Relaxed structures: Pnnm FeP2(010) on P21/c TaON(100)

2 cells of FeP2(010) on 1 of TaON(100), with [100] along [010]; the film is strained by +2.3% and −4.6% in the plane and +0.5% along its normal. The learned potential PET-MAD placed the film on the substrate, for up to three pairs of terminations. DFT then relaxed up to 6 Å on each side of the interface, with the rest of the substrate held and the rest of the film rigid, and the same atoms of each slab alone.

The interface (16 Fe, 16 N, 16 O, 32 P and 16 Ta atoms), relaxed in r2SCAN+rVV10:
96
Lattice="5.0313 0 0 0 5.1739 0 0 0 56" pbc="T T F"
O 1.169 0.209 7.381
O 1.349 2.797 7.38
Ta 2.158 1.401 8.523
Ta 0.357 3.987 8.526
N 3.767 0.172 9.113
N 3.779 2.757 9.116
N 1.295 0.059 9.868
N 1.22 2.645 9.868
Ta 4.754 1.399 10.482
Ta 2.793 3.986 10.48
O 3.395 2.288 11.608
O 4.152 4.875 11.607
O 0.858 1.373 12.261
O 1.659 3.96 12.26
Ta 2.291 2.242 13.365
Ta 0.225 4.829 13.365
N 3.742 0.995 14.096
N 3.805 3.582 14.096
N 1.29 0.886 14.655
N 1.226 3.473 14.655
Ta 4.807 2.226 15.387
Ta 2.74 4.813 15.387
O 4.168 0.496 16.511
O 3.379 3.083 16.511
O 0.864 2.208 17.129
O 1.652 4.795 17.129
Ta 0.225 0.478 18.253
Ta 2.291 3.065 18.253
N 3.742 1.818 18.984
N 3.805 4.405 18.984
N 1.29 1.709 19.543
N 1.226 4.296 19.543
Ta 2.74 0.463 20.275
Ta 4.807 3.049 20.275
O 4.167 1.322 21.395
O 3.38 3.909 21.395
O 1.64 0.435 22.013
O 0.87 3.024 22.019
Ta 0.247 1.31 23.145
Ta 2.275 3.897 23.145
N 3.798 0.057 23.831
N 3.74 2.637 23.831
N 1.27 2.557 24.463
N 1.256 5.148 24.463
Ta 4.761 3.901 25.115
Ta 2.797 1.313 25.168
O 3.862 2.519 26.334
O 3.794 5.13 26.342
P 1.204 1.256 27.493
P 1.135 3.839 27.462
Fe 4.538 2.534 28.261
Fe 4.533 5.137 28.259
P 2.865 3.837 28.922
P 2.856 1.251 28.966
P 0.327 2.539 30.281
P 0.328 5.134 30.277
Fe 1.991 1.249 31.025
Fe 1.981 3.836 31.002
P 3.643 5.127 31.749
P 3.643 2.545 31.751
P 1.132 1.251 33.087
P 1.132 3.838 33.087
Fe 4.498 2.542 33.823
Fe 4.498 5.128 33.823
P 2.833 1.25 34.559
P 2.833 3.837 34.559
P 0.316 2.546 35.912
P 0.316 5.133 35.912
Fe 1.98 1.251 36.649
Fe 1.98 3.838 36.649
P 3.648 2.544 37.383
P 3.648 5.131 37.383
P 1.132 1.251 38.739
P 1.132 3.838 38.739
Fe 4.498 2.542 39.474
Fe 4.498 5.128 39.474
P 2.833 1.25 40.21
P 2.833 3.837 40.21
P 0.316 2.546 41.563
P 0.316 5.133 41.563
Fe 1.98 1.251 42.3
Fe 1.98 3.838 42.3
P 3.648 2.544 43.033
P 3.648 5.131 43.033
P 1.115 1.254 44.368
P 1.115 3.841 44.368
Fe 4.501 2.546 45.103
Fe 4.501 5.133 45.103
P 2.84 1.253 45.808
P 2.84 3.84 45.808
P 0.369 2.554 47.195
P 0.369 5.141 47.195
Fe 2.065 1.259 47.797
Fe 2.065 3.846 47.797
P 3.673 2.559 48.653
P 3.673 5.146 48.653

The strained slab of Pnnm FeP2(010) alone (16 Fe and 32 P atoms), relaxed in r2SCAN+rVV10:
48
Lattice="5.0313 0 0 0 5.1739 0 0 0 34.56" pbc="T T F"
P 1.106 1.241 6.617
P 1.106 3.828 6.617
Fe 4.545 2.534 7.545
Fe 4.545 5.121 7.545
P 2.814 1.241 8.117
P 2.814 3.828 8.117
P 0.328 2.534 9.508
P 0.328 5.121 9.508
Fe 1.977 1.24 10.236
Fe 1.977 3.827 10.236
P 3.632 2.533 10.965
P 3.632 5.12 10.965
P 1.129 1.242 12.306
P 1.129 3.829 12.306
Fe 4.494 2.532 13.042
Fe 4.494 5.119 13.042
P 2.83 1.241 13.778
P 2.83 3.828 13.778
P 0.313 2.537 15.131
P 0.313 5.124 15.131
Fe 1.977 1.242 15.868
Fe 1.977 3.829 15.868
P 3.645 2.535 16.601
P 3.645 5.122 16.601
P 1.129 1.242 17.957
P 1.129 3.829 17.957
Fe 4.494 2.532 18.693
Fe 4.494 5.119 18.693
P 2.83 1.241 19.429
P 2.83 3.828 19.429
P 0.313 2.537 20.782
P 0.313 5.124 20.782
Fe 1.977 1.242 21.519
Fe 1.977 3.829 21.519
P 3.645 2.535 22.252
P 3.645 5.122 22.252
P 1.111 1.245 23.587
P 1.111 3.832 23.587
Fe 4.498 2.537 24.322
Fe 4.498 5.124 24.322
P 2.836 1.244 25.027
P 2.836 3.831 25.027
P 0.366 2.545 26.414
P 0.366 5.132 26.414
Fe 2.061 1.25 27.016
Fe 2.061 3.837 27.016
P 3.67 2.55 27.872
P 3.67 5.137 27.872
